Relaxed surfaces of Sr4AlScO6Cl2 (Pmma)

Miller indices refer to the conventional cell with roughly a = 5.5 Å, b = 5.5 Å, c = 14.4 Å. A slab's termination, or an adsorbate's site, needn't be the most stable one. Unless it was free, the lattice is the bulk crystal's, which may come from another functional.

A (001) slab (2 Al, 4 Cl, 12 O, 2 Sc and 8 Sr atoms), relaxed in r2SCAN+rVV10:
28
Lattice="5.541 0 0 0 5.5451 0 0 0 27.6017" pbc="T T F"
Cl 0 1.386 7.627
Cl 2.77 4.159 7.794
Sr 2.77 1.386 8.898
Sr 0 4.159 8.908
O 1.316 0.071 10.508
O 4.225 0.071 10.508
O 1.316 2.702 10.508
O 4.225 2.702 10.508
Sc 2.77 4.159 10.78
Al 0 1.386 10.863
Sr 2.77 1.386 12.437
Sr 0 4.159 12.485
O 0 1.386 12.675
O 2.77 4.159 12.736
O 2.77 1.386 14.866
O 0 4.159 14.926
Sr 0 1.386 15.117
Sr 2.77 4.159 15.165
Al 0 4.159 16.739
Sc 2.77 1.386 16.821
O 1.316 2.843 17.094
O 4.225 2.843 17.094
O 1.316 5.474 17.094
O 4.225 5.474 17.094
Sr 0 1.386 18.693
Sr 2.77 4.159 18.704
Cl 2.77 1.386 19.807
Cl 0 4.159 19.975

A (001) slab (4 Al, 8 Cl, 24 O, 4 Sc and 16 Sr atoms), relaxed in r2SCAN+rVV10 with the first 28 atoms held:
56
Lattice="5.541 0 0 0 5.5451 0 0 0 41.8383" pbc="T T F"
O 2.77 1.386 14.864
O 0 4.159 14.926
Sr 0 1.386 15.119
Sr 2.77 4.159 15.166
Al 0 4.159 16.737
Sc 2.77 1.386 16.817
O 1.316 2.844 17.094
O 4.225 2.844 17.094
O 1.316 5.474 17.094
O 4.225 5.474 17.094
Sr 0 1.386 18.707
Sr 2.77 4.159 18.704
Cl 2.77 1.386 19.78
Cl 0 4.159 19.902
Cl 0 1.386 21.937
Cl 2.77 4.159 22.058
Sr 2.77 1.386 23.134
Sr 0 4.159 23.131
O 1.316 0.071 24.744
O 4.225 0.071 24.744
O 1.316 2.701 24.744
O 4.225 2.701 24.744
Sc 2.77 4.159 25.022
Al 0 1.386 25.101
Sr 2.77 1.386 26.672
Sr 0 4.159 26.719
O 0 1.386 26.913
O 2.77 4.159 26.974
Cl 0 1.386 7.627
Cl 2.77 4.159 7.794
Sr 2.77 1.386 8.898
Sr 0 4.159 8.908
O 1.316 0.071 10.508
O 4.225 0.071 10.508
O 1.316 2.702 10.508
O 4.225 2.702 10.508
Sc 2.77 4.159 10.78
Al 0 1.386 10.863
Sr 2.77 1.386 12.437
Sr 0 4.159 12.485
O 0 1.386 12.675
O 2.77 4.159 12.736
O 2.77 1.386 29.102
O 0 4.159 29.163
Sr 0 1.386 29.353
Sr 2.77 4.159 29.402
Al 0 4.159 30.976
Sc 2.77 1.386 31.058
O 1.316 2.843 31.33
O 4.225 2.843 31.33
O 1.316 5.474 31.33
O 4.225 5.474 31.33
Sr 0 1.386 32.93
Sr 2.77 4.159 32.941
Cl 2.77 1.386 34.044
Cl 0 4.159 34.212
